Relaxed surfaces of Sr6ScAlB6O18 (R-3)

Miller indices refer to the conventional cell with roughly a = 12.0 Å, c = 9.0 Å. A slab's termination, or an adsorbate's site, needn't be the most stable one. Unless it was free, the lattice is the bulk crystal's, which may come from another functional.

A (02-21) slab (3 Al, 18 B, 54 O, 3 Sc and 18 Sr atoms), relaxed in r2SCAN with the first 38 atoms held:
96
Lattice="9.1833 0 0 -1.2902 9.0922 0 0 0 29.0949" pbc="T T F"
O 5.227 3.933 12.221
O 1.921 8.497 12.211
O 7.751 3.288 12.289
O 4.342 6.138 12.372
Sr 3.115 2.139 12.506
Sr 1.621 5.81 12.622
O 5.727 1.454 12.852
O 0.875 3.368 12.87
B -0.375 2.851 13.063
O -0.67 7.116 13.156
O 5.849 8.658 13.242
B 1.586 8.527 13.536
Sc 0 0 13.635
B 6.308 0.565 13.735
O 2.044 0.434 14.029
O 8.563 1.976 14.115
B 8.268 6.241 14.208
O 7.018 5.724 14.401
O 2.166 7.638 14.419
Sr 6.272 3.282 14.649
Sr 4.778 6.953 14.765
O 3.552 2.954 14.899
O 0.142 5.804 14.982
O 5.972 0.595 15.059
O 2.666 5.16 15.05
B 3.628 4.228 15.388
Sr 0.933 3.279 15.619
O 7.75 8.445 15.656
Al 1.651 6.539 15.891
O 4.735 4.633 16.127
Sr 3.659 0.707 16.163
B -0.327 8.85 16.395
O 7.803 3.391 16.723
O 0.635 7.919 16.732
O 3.159 7.274 16.8
O 1.04 1.032 16.883
Sr 7.707 6.125 17.017
Sr 7.503 0.704 17.133
O 6.332 4.369 7.686
Sr 6.598 6.92 7.986
O 4.666 8.369 7.964
Sr 5.708 1.79 8.062
O 3.77 0.155 8.283
B 3.358 8.227 8.382
O -0.235 6.708 8.473
O 3.776 3.145 8.708
O 1.272 4.801 8.76
B 6.112 4.43 9.005
Sc 3.227 5.05 9.205
B 0.375 5.763 9.221
O 3.005 7.114 9.207
O 5.353 5.472 9.561
B 3.538 2.257 9.733
O 6.749 3.559 9.887
Sr 0.704 8.506 9.922
O 2.302 1.873 10.15
Sr 0.193 3.104 10.272
O 6.835 8.036 10.351
O 7.267 1.147 10.541
O 4.671 1.807 10.47
O 0.136 5.702 10.61
B 8.24 0.205 10.859
Sr 4.286 8.354 11.036
O 3.139 4.493 11.18
Al 6.226 2.524 11.336
O 0.141 0.584 11.64
Sr 7.009 5.823 11.555
B 4.279 4.869 11.883
O 1.084 5.483 17.423
O 5.463 7.378 17.504
B 4.179 6.89 17.634
O 5.252 2.057 17.78
O 2.559 3.659 17.893
B 7.511 3.423 18.042
Sc 4.588 4.064 18.186
B 1.627 4.596 18.335
O 6.747 4.457 18.581
B 4.954 1.092 18.727
O 3.903 6.054 18.716
O 3.734 0.531 18.781
O 8.054 2.472 18.947
Sr 1.452 7.43 19.052
O 6 0.548 19.481
O 1.161 4.597 19.624
Sr 2.162 2.118 19.742
O 7.949 7.218 19.929
Al 7.232 1.547 20.235
O 4.467 3.328 20.178
Sr 5.497 7.191 20.165
B -1.039 8.531 20.401
O 0.194 9.032 20.525
Sr 8.134 4.801 20.642
O 8.28 0.208 20.704
B 5.543 3.751 20.932
O 6.6 2.819 21.25
O 5.778 5.045 21.282

A (11-20) slab (2 Al, 12 B, 36 O, 2 Sc and 12 Sr atoms), relaxed in r2SCAN:
64
Lattice="7.5713 0 0 3.5671 8.2643 0 0 0 27.6544" pbc="T T F"
O 10.28 6.693 7.685
Sr 6.298 0.859 7.948
Sr 3.89 4.476 8.629
B 9.715 6.55 8.905
O 0.803 0.976 9.098
O 3.195 0.596 9.19
O 5.727 2.888 9.198
B 2.114 1.423 9.267
O 9.298 5.326 9.362
O 2.336 2.767 9.618
O 9.497 7.66 9.738
B 6.633 2.893 10.24
O 4.596 6.387 10.201
Sr 7.089 6.618 10.334
O 7.415 3.977 10.52
Sc 0.088 0.011 10.829
Al 9.258 4.129 10.789
O 6.619 1.842 11.169
O 3.637 4.434 11.169
Sr 4.092 1.794 11.313
B 4.528 5.495 11.265
O 1.733 0.667 11.94
O 8.777 5.538 12.046
O 1.763 3.021 12.336
O 5.38 5.606 12.322
B 9.067 6.863 12.294
O 8.044 7.761 12.45
O 10.385 7.249 12.485
B 1.39 1.756 12.737
Sr 6.98 3.789 13.133
O 4.803 2.568 13.717
Sr 3.205 4.863 13.713
O 0.766 1.564 13.937
Sr 5.931 7.534 13.941
Sr 6.16 0.343 14.521
B 4.179 2.376 14.918
O 8.663 4.635 15.204
O 6.322 5.147 15.17
O 3.806 1.111 15.319
O 3.756 6.79 15.332
B 7.64 5.533 15.36
O 7.93 6.859 15.608
O 3.836 3.466 15.715
Sr 1.477 2.338 16.341
B 4.608 6.902 16.389
O 6.522 2.29 16.485
O 5.5 7.962 16.486
Sc 5.481 4.121 16.825
Al 3.882 0.003 16.865
O 5.725 0.155 17.135
Sr 9.619 5.779 17.321
B 6.508 1.239 17.414
O 4.54 6.01 17.454
O 7.21 4.736 17.916
O 3.234 1.365 18.036
O 7.409 7.071 18.293
B 3.455 2.709 18.387
O 7.414 1.244 18.457
O 2.374 3.536 18.465
O 4.766 3.156 18.557
B 6.993 5.846 18.749
Sr 5.246 7.921 19.025
Sr 6.842 3.273 19.706
O 6.428 5.703 19.969

A (3-2-12) slab (4 Al, 24 B, 72 O, 4 Sc and 24 Sr atoms), relaxed in r2SCAN:
128
Lattice="9.1833 0 0 -3.3014 13.8345 0 0 0 27.8742" pbc="T T F"
O 7.272 7.207 8.118
O 5.122 10.405 8.435
O 0.097 8.632 8.469
O 8.598 0.892 8.673
O 5.173 4.899 8.738
Sr 4.891 2.505 8.833
B -0.891 7.705 8.825
O 2.808 4.636 8.895
B 8.333 2.127 9.109
O 0.178 3.132 9.068
B 6.173 10.886 9.109
O 4.268 0.225 9.204
O 2.028 10.898 9.187
Sr 3.885 12.73 9.156
B 4.034 5.195 9.37
Sr 5.438 8.187 9.385
Sr 1.6 0.212 9.587
O 7.119 2.512 9.639
Sr 7.448 5.035 9.611
Sr 1.691 7.107 9.635
Sc 0.082 10.315 9.584
O 6.176 12.176 9.579
O -1.996 10.066 9.661
Al 1.61 3.75 9.802
O 3.127 8.895 10.01
B 2.888 10.238 10.028
O -0.674 7.139 10.1
B 1.001 13.182 10.254
O 3.974 6.052 10.46
O -0.07 12.318 10.473
O 2.461 2.44 10.635
O 0.986 4.836 11.02
O 3.518 10.977 11.054
O 2.001 13.298 11.214
O 4.62 3.292 11.252
O 0.62 9.548 11.4
B 3.527 2.533 11.57
Sr 6.098 11.132 11.856
O 0.894 0.075 12.04
B 1.709 5.475 12.032
O 6.683 5.511 12.019
O 4.485 13.245 11.969
O 5.706 8.613 12.079
Sr 6.307 1.683 12.334
Sc 4.63 5.251 12.329
O 1.483 6.78 12.29
Sr -0.909 7.785 12.369
B 0.39 10.457 12.422
Al 2.979 12.196 12.412
Sr 2.965 8.874 12.527
B 8.824 0.061 12.593
O 3.462 1.8 12.704
O 2.566 4.708 12.799
Sr 0.902 2.596 12.857
O 7.827 3.587 12.928
B 7.49 4.907 12.984
O -0.859 10.578 12.957
O 1.457 11.152 12.954
Sr -0.188 13.149 13.041
B 5.578 7.871 13.214
O 4.474 7.043 13.4
O 3.988 11.07 13.624
O 8.561 0.859 13.704
O 2.446 13.393 13.859
O -1.156 5.681 14.015
O 5.214 4.38 14.17
O 6.485 8.004 14.251
O 6 12.031 14.474
B 4.896 11.203 14.66
Sr 1.478 5.925 14.834
B 6.284 0.333 14.89
O 5.948 1.653 14.947
O -0.167 7.922 14.921
O 2.149 8.496 14.917
Sr 3.69 2.644 15.018
O 2.026 0.532 15.075
O 1.13 3.439 15.171
B 4.951 5.178 15.282
Sr -1.675 10.2 15.348
Sr 7.467 3.557 15.54
Al 7.495 6.877 15.462
B 0.9 8.617 15.452
Sr 2.199 11.289 15.506
Sc 5.843 13.823 15.546
O -0.193 12.293 15.584
O 3.698 5.164 15.835
O 4.768 10.461 15.796
B -0.419 13.599 15.843
O 5.989 5.829 15.905
O 3.791 13.563 15.855
Sr 4.375 7.942 16.018
B 1.065 2.706 16.304
O 0.67 9.526 16.474
O -0.029 1.947 16.622
O -0.711 5.776 16.66
O 6.955 8.097 16.82
O 3.606 0.403 16.854
O 2.131 2.799 17.239
O 1.36 6.756 17.402
O -2.684 13.022 17.414
B 0.29 5.892 17.62
B -1.598 8.836 17.847
O 1.965 11.934 17.774
O -1.836 10.178 17.864
Al 2.982 1.489 18.073
O 6.656 2.728 18.236
O 3.287 9.007 18.213
Sr -0.401 11.967 18.239
Sr 6.326 0.204 18.263
Sr 2.992 5.027 18.287
O 4.298 6.898 18.295
Sc 1.208 8.758 18.291
B 0.557 0.044 18.504
Sr 5.035 10.887 18.489
O 0.323 5.014 18.67
Sr 6.588 6.344 18.718
O -0.738 8.176 18.687
O 4.414 2.108 18.807
B 5.442 3.113 18.765
B 4.3 8.187 18.765
O 1.784 0.603 18.979
Sr -0.299 2.734 19.041
B 2.182 11.369 19.05
O 8.602 0.34 19.136
O 5.177 4.347 19.201
O 5.351 8.669 19.439
O 1.193 10.442 19.405
O 3.201 11.866 19.756

A (31-42) slab (5 Al, 30 B, 90 O, 5 Sc and 30 Sr atoms), relaxed in r2SCAN with the first 58 atoms held:
160
Lattice="7.5713 0 0 0.4372 20.449 0 0 0 26.7683" pbc="T T F"
O 2.157 5.379 11.273
Sr 5.44 9.109 11.274
B 5.471 0.301 11.36
B 0.932 1.954 11.406
Sr 1.662 7.906 11.445
O 4.304 14.742 11.437
O 7.232 20.328 11.409
O 0.232 10.222 11.476
Sr 2.533 11.792 11.538
O 5.056 11.758 11.547
B 4.619 16.096 11.467
O 4.899 19.905 11.731
O 1.223 17.372 11.769
O 1.544 14.108 12.604
O 5.22 16.642 12.566
O 0.95 1.807 12.789
Sr 3.474 1.773 12.798
O 5.774 3.342 12.859
Sr 4.344 5.658 12.891
B 5.074 11.611 12.929
O 6.783 13.685 12.927
B 1.825 17.917 12.868
O 2.14 19.271 12.899
B 0.536 13.264 12.975
Sr 0.566 4.456 13.062
O 3.85 8.185 13.062
O 7.178 8.422 13.253
O 2.062 9.744 13.269
Sc 0 0 13.384
Al 0.219 10.224 13.384
O 5.947 10.705 13.5
O 0.83 12.027 13.515
O 4.159 12.264 13.706
Sr 7.443 15.993 13.707
O 1.226 6.764 13.842
B 7.473 7.185 13.793
B 2.935 8.838 13.839
O 5.869 1.178 13.869
B 6.184 2.531 13.9
Sr 3.664 14.791 13.878
O 2.234 17.107 13.909
O 7.059 18.642 13.98
Sr 4.535 18.676 13.971
O 2.788 3.807 14.202
O 6.464 6.341 14.164
O 3.109 0.544 15.037
O 6.785 3.077 14.999
O 2.952 8.691 15.222
Sr 5.476 8.657 15.231
B 3.389 4.353 15.301
O 3.705 5.707 15.332
O 7.776 10.227 15.292
Sr 6.346 12.543 15.324
O 0.776 0.121 15.36
B 7.076 18.495 15.362
B 2.538 20.148 15.408
Sr 2.568 11.34 15.495
O 5.852 15.07 15.495
O 4.835 0.392 7.868
O 3.107 19.836 7.905
O 1.066 2.689 7.985
O 5.275 5.637 7.952
O 5.011 8.677 7.957
Sr 7.374 8.564 8.107
O 1.897 10.197 8.075
Sr 0.785 12.57 8.134
B 4.548 19.732 8.053
B 2.181 18.756 8.187
O 0.355 14.796 8.278
O 6.032 16.316 8.334
O 2.665 17.487 8.261
Sr 4.472 11.066 8.493
O 3.677 15.108 8.481
Sc 4.098 7.179 8.634
Al 4.338 16.825 8.624
O 5.003 18.582 8.611
Sr 7.148 0.999 8.719
Sr 3.17 1.987 8.66
B 4.776 4.643 8.714
O 2.158 7.923 8.82
O 1.01 19.138 8.753
B 3.988 13.856 8.867
B 6.908 15.446 8.877
Sr 0.385 4.53 8.983
B 2.403 9.309 8.966
O 5.277 13.328 8.984
O 5.459 3.546 9.105
O 3.39 4.892 9.179
O 2.945 12.959 9.175
O 6.759 10.544 9.356
O 3.137 9.682 10.087
O 7.111 7.262 10.154
Sr 1.897 15.404 10.225
O 6.911 15.374 10.328
Sr 6.72 18.043 10.353
B 7.405 11.067 10.456
O 7.762 12.395 10.485
O 4.165 16.925 10.462
B 3.113 4.693 10.596
B 6.131 6.401 10.568
O 4.802 6.869 10.552
Sr 2.866 19.262 10.61
O 1.885 1.315 10.668
O 5.155 1.535 10.831
O 7.577 2.834 10.826
Sc 6.01 13.648 10.928
Al 5.737 3.261 11.002
O 6.385 5.157 11.061
O 3.913 3.808 11.221
O 4.096 16.641 15.547
O 1.623 15.292 15.707
Sc 1.999 6.801 15.84
Al 2.271 17.188 15.767
O 0.431 17.615 15.943
O 2.854 18.914 15.938
O 6.123 19.134 16.1
Sr 5.143 1.187 16.159
O 3.206 13.58 16.216
B 1.877 14.048 16.201
B 4.896 15.756 16.172
O 3.843 3.524 16.306
O 0.247 8.054 16.284
B 0.603 9.382 16.312
Sr 1.288 2.406 16.416
O 1.097 5.075 16.44
Sr 6.111 5.045 16.543
O 0.898 13.187 16.615
O 4.872 10.767 16.682
O 1.25 9.905 17.413
O 5.064 7.49 17.593
O 4.619 15.557 17.59
O 2.549 16.903 17.663
O 2.731 7.121 17.784
B 5.605 11.14 17.803
Sr 7.624 15.919 17.785
B 1.101 5.003 17.892
B 4.021 6.593 17.901
O 5.851 12.526 17.949
O 6.998 1.311 18.015
Sr 0.861 19.45 18.05
Al 3.67 3.624 18.144
Sc 3.911 13.27 18.134
B 3.232 15.806 18.054
Sr 4.838 18.462 18.109
O 3.005 1.867 18.157
O 4.332 5.341 18.288
Sr 3.536 9.383 18.275
O 1.976 4.133 18.435
O 5.344 2.962 18.507
O 7.653 5.652 18.49
B 5.827 1.693 18.581
Sr 7.224 7.879 18.634
B 3.46 0.717 18.715
O 6.111 10.252 18.694
Sr 0.635 11.885 18.661
O 2.997 11.772 18.811
O 2.734 14.812 18.817
O 6.943 17.76 18.784
O 4.902 0.613 18.863
O 3.173 20.057 18.9
